Relaxed structures: P-62m Pd2Si(11-21) on P3121 GeO2(10-10)

1 cell of Pd2Si(11-21) on 2 of GeO2(10-10), with [2-1-1-3] along [1-21-3]; the film is strained by +3.5% and +0.9% in the plane and −1.7% along its normal. The learned potential PET-MAD placed the film on the substrate, for up to three pairs of terminations. DFT then relaxed up to 6 Å on each side of the interface, with the rest of the substrate held and the rest of the film rigid, and the same atoms of each slab alone.

The interface (30 Ge, 60 O, 30 Pd and 15 Si atoms), relaxed in r2SCAN+rVV10:
135
Lattice="4.9275 5.6507 0 -4.9275 5.6507 0 0 0 44.8" pbc="T T F"
O -0.936 3.279 6.69
O -1.487 6.126 6.724
O 3.441 6.126 6.724
O -0.936 8.929 6.69
Ge -0.785 1.817 7.626
Ge -1.559 4.616 7.612
Ge 3.369 4.616 7.612
Ge -0.785 7.468 7.626
O 0.864 1.375 7.975
O 0.864 7.026 7.975
O -3.207 4.321 8.104
O 1.721 4.321 8.104
Ge -4.013 5.577 8.99
Ge 0.915 5.577 8.99
O -0.706 4.967 9.146
O 4.221 4.967 9.146
O -1.467 2.227 9.165
O -1.467 7.878 9.165
O -3.311 6.052 10.496
O 1.617 6.052 10.496
Ge -2.273 7.455 10.647
Ge 2.655 7.455 10.647
O 1.708 3.222 10.994
O 1.707 8.873 10.994
O -1.168 1.395 11.95
O -1.168 7.046 11.95
O -0.559 4.255 12.301
O -0.559 9.906 12.301
Ge 1.1 3.767 12.535
Ge 1.1 9.418 12.535
Ge -1.364 5.651 12.992
Ge 3.564 5.651 12.992
O -3.022 5.163 13.226
O 1.905 5.162 13.226
O 1.296 2.372 13.578
O 1.296 8.023 13.578
O -0.737 6.139 14.546
O 4.19 6.139 14.546
Ge 0.264 1.884 14.897
Ge 0.264 7.534 14.897
O -0.737 3.279 15.249
O -0.737 8.93 15.249
O -3.632 7.046 16.217
O 1.296 7.046 16.217
O -3.022 4.255 16.569
O 1.905 4.255 16.569
Ge -1.364 3.767 16.803
Ge -1.364 9.418 16.803
Ge -3.827 5.651 17.259
Ge 1.1 5.651 17.259
O -0.559 5.163 17.494
O 4.369 5.162 17.494
O -1.168 2.372 17.845
O -1.168 8.023 17.845
O -3.201 6.139 18.813
O 1.726 6.139 18.813
Ge -2.2 7.534 19.165
Ge 2.727 7.534 19.165
O 1.726 3.279 19.517
O 1.726 8.93 19.517
O -1.168 1.395 20.484
O -1.168 7.046 20.484
O -0.559 4.255 20.836
O -0.559 9.906 20.836
Ge 1.1 3.767 21.07
Ge 1.1 9.418 21.07
Ge -1.363 5.646 21.516
Ge 3.563 5.65 21.521
O -3.02 5.163 21.742
O 1.9 5.181 21.715
O 1.29 2.361 22.088
O 1.227 8.072 22.184
O -0.736 6.115 23.074
O 4.195 6.139 23.071
Ge 0.298 1.861 23.434
Ge 0.117 7.592 23.441
O -0.717 3.278 23.743
O -1.039 8.863 23.759
O 1.856 4.698 24.734
O -3.596 7.105 24.759
O 0.952 7.343 24.939
O -3.017 4.363 25.017
Ge -1.434 3.73 25.245
Ge 3.374 3.979 25.222
O 4.429 5.208 25.89
Ge -3.706 5.757 25.94
Ge 1.235 5.894 25.881
O -0.591 5.13 26.095
O -1.248 2.303 26.256
O -1.921 8.693 26.705
Si -0.85 5.463 27.837
Si -1.38 1.918 27.872
Pd -2.923 6.61 28.101
Pd 1.727 5.938 28.168
Si 2.651 3.638 28.289
Pd 4.472 5.323 28.339
Pd -0.301 7.851 28.385
Pd -2.802 3.79 28.498
Pd 0.2 3.562 28.825
Si 1.34 7.518 30.104
Si -3.643 5.595 30.172
Pd -0.661 1.411 30.421
Pd -0.655 5.958 30.364
Pd -2.78 7.931 30.526
Pd 2.094 5.209 30.719
Pd -0.276 9.415 30.725
Pd -2.336 3.713 31.172
Si 0.198 3.704 31.244
Si -1.247 7.506 32.373
Si 3.652 5.593 32.466
Pd -3.426 5.971 32.605
Pd 1.396 7.216 32.6
Pd -0.654 2.226 33.013
Pd -0.647 5.226 33.012
Pd 1.876 3.719 33.056
Pd -0.197 9.371 33.535
Si -2.58 3.728 33.568
Si 1.025 1.838 34.671
Si 1.027 5.617 34.673
Pd 3.707 5.966 34.969
Pd -1.214 7.13 34.977
Pd -3.336 5.238 35.313
Pd 1.595 7.868 35.316
Pd -0.824 3.728 35.377
Pd 2.074 3.726 35.738
Si -0.344 9.378 35.995
Pd 0.765 1.564 37.108
Pd 0.765 5.891 37.112
Si -1.828 5.621 37.159
Si 3.1 7.486 37.164
Pd 1.432 9.381 37.616
Pd 3.564 5.193 37.673
Pd -1.364 7.913 37.676
Pd -0.719 3.727 38.134
Si 1.649 3.726 38.09

The strained slab of P-62m Pd2Si(11-21) alone (30 Pd and 15 Si atoms), relaxed in r2SCAN+rVV10:
45
Lattice="4.9275 5.6507 0 -4.9275 5.6507 0 0 0 24" pbc="T T F"
Si -1.122 1.82 6.931
Pd -3.437 7.206 6.99
Si -1.548 5.674 7.053
Pd 1.761 6.267 7.06
Pd 4.427 5.177 7.232
Pd -2.885 3.612 7.268
Pd -0.643 7.882 7.337
Si 2.469 3.826 7.474
Pd -0.03 3.84 7.665
Si -3.556 5.563 8.85
Si 1.189 7.585 8.966
Pd -0.583 1.398 9.32
Pd -0.705 5.993 9.332
Pd 2.048 5.204 9.561
Pd -2.805 7.926 9.557
Pd -0.328 9.513 9.668
Pd -2.369 3.709 10.018
Si 0.134 3.707 10.121
Si 3.6 5.606 11.347
Pd -3.564 5.905 11.443
Pd 1.346 7.211 11.447
Si -1.329 7.496 11.368
Pd -0.724 2.224 11.914
Pd -0.717 5.223 11.913
Pd 1.806 3.716 11.957
Pd -0.267 9.369 12.436
Si -2.65 3.726 12.469
Si 0.954 1.835 13.572
Si 0.957 5.614 13.574
Pd 3.637 5.963 13.87
Pd -1.284 7.127 13.878
Pd -3.406 5.235 14.215
Pd 1.525 7.865 14.217
Pd -0.894 3.725 14.279
Pd 2.003 3.723 14.639
Si -0.414 9.375 14.896
Pd 0.694 1.561 16.01
Pd 0.695 5.888 16.013
Si -1.898 5.618 16.06
Si 3.03 7.483 16.066
Pd 1.361 9.378 16.517
Pd 3.494 5.19 16.574
Pd -1.434 7.91 16.577
Pd -0.789 3.724 17.035
Si 1.579 3.723 16.991

The interface (30 Ge, 60 O, 30 Pd and 15 Si atoms), relaxed in r2SCAN+rVV10:
135
Lattice="4.9275 5.6507 0 -4.9275 5.6507 0 0 0 46.08" pbc="T T F"
O 1.282 1.756 6.918
O 1.282 7.407 6.918
O -3.048 4.442 7.322
O 1.879 4.442 7.322
Ge -3.807 6.028 7.798
Ge 1.12 6.028 7.798
Ge -1.567 4.082 8.059
Ge 3.36 4.082 8.059
O -0.527 5.41 8.172
O 4.401 5.41 8.172
O -1.136 2.586 8.751
O -1.136 8.236 8.751
O -3.101 6.108 9.475
O 1.827 6.108 9.475
Ge -2.217 7.513 9.969
Ge 2.71 7.513 9.969
O 1.727 3.269 10.334
O 1.727 8.92 10.334
O -1.175 1.383 11.279
O -1.175 7.033 11.279
O -0.553 4.265 11.636
O -0.553 9.915 11.636
Ge 1.099 3.767 11.885
Ge 1.099 9.418 11.885
Ge -1.364 5.651 12.335
Ge 3.564 5.651 12.335
O -3.022 5.163 12.569
O 1.905 5.162 12.569
O 1.296 2.372 12.92
O 1.296 8.023 12.92
O -0.737 6.139 13.888
O 4.19 6.139 13.888
Ge 0.264 1.884 14.24
Ge 0.264 7.534 14.24
O -0.737 3.279 14.592
O -0.737 8.93 14.592
O -3.632 7.046 15.559
O 1.296 7.046 15.559
O -3.022 4.255 15.911
O 1.905 4.255 15.911
Ge -1.364 3.767 16.145
Ge -1.364 9.418 16.145
Ge -3.827 5.651 16.602
Ge 1.1 5.651 16.602
O -0.559 5.163 16.836
O 4.369 5.162 16.836
O -1.168 2.372 17.188
O -1.168 8.023 17.188
O -3.201 6.139 18.155
O 1.726 6.139 18.155
Ge -2.2 7.534 18.507
Ge 2.727 7.534 18.507
O 1.726 3.279 18.859
O 1.726 8.93 18.859
O -1.168 1.395 19.827
O -1.168 7.046 19.827
O -0.559 4.255 20.178
O -0.559 9.906 20.178
Ge 1.1 3.767 20.413
Ge 1.1 9.418 20.413
Ge -1.364 5.651 20.869
Ge 3.564 5.651 20.869
O -3.022 5.163 21.103
O 1.905 5.162 21.103
O 1.296 2.372 21.455
O 1.296 8.023 21.455
O -0.749 6.139 22.418
O 4.206 6.139 22.415
Ge 0.253 1.9 22.762
Ge 0.274 7.512 22.782
O -0.689 3.336 23.056
O -0.766 8.855 23.216
O 1.358 6.96 24.023
O 1.217 1.445 24.145
O -2.981 4.344 24.205
Ge -1.35 3.835 24.586
O 1.903 4.183 24.675
Ge -1.377 9.285 24.799
Ge -3.869 5.599 25.013
Ge 1.151 5.682 25.2
O 4.363 5.086 25.37
O -0.523 5.165 25.378
O -1.381 2.432 25.608
O -1.063 7.887 25.801
O -3.195 5.913 26.623
O 1.685 6.323 26.739
Ge 2.634 7.823 27.108
O 1.258 9.112 27.231
Ge -1.513 7.316 27.422
O 1.958 2.791 27.613
Si -3.501 4.927 27.965
Si 0.982 2.626 28.924
Pd -1.382 2.782 29.216
Pd 3.366 4.057 29.252
Pd 0.48 7.732 29.26
Pd -1.832 5.783 29.381
Pd 0.709 4.899 29.503
Pd 0.309 0.48 29.716
Si 2.656 6.294 29.987
Si -0.856 8.195 31.097
Si -0.883 4.309 31.154
Pd 1.517 2.722 31.262
Pd 1.392 9.567 31.36
Pd -1.301 2.034 31.814
Pd 3.492 4.795 31.807
Pd 0.993 6.583 31.804
Si -4.322 6.168 32.222
Pd -1.855 6.231 32.186
Si 1.948 4.353 33.536
Si 1.973 8.136 33.503
Pd -0.654 4.088 33.627
Pd -0.739 8.434 33.65
Pd 1.363 2.088 34.066
Pd -3.558 4.739 34.067
Pd 3.768 6.232 34.11
Si -1.632 6.241 34.622
Pd 0.913 6.233 34.589
Si -0.311 2.479 35.727
Si -0.309 10.002 35.725
Pd 1.93 3.992 36.031
Pd 1.937 8.478 36.023
Pd -0.879 4.73 36.37
Pd -3.388 6.24 36.432
Pd -0.875 7.75 36.368
Pd 3.57 6.239 36.792
Si 1.06 6.24 37.049
Pd -0.049 2.753 38.166
Si -2.384 4.348 38.219
Si -2.384 8.133 38.213
Pd -0.049 9.727 38.163
Pd 2.08 4.775 38.73
Pd -0.716 6.242 38.67
Pd 2.08 7.705 38.727
Si 3.995 6.239 39.144
Pd -3.493 6.24 39.188
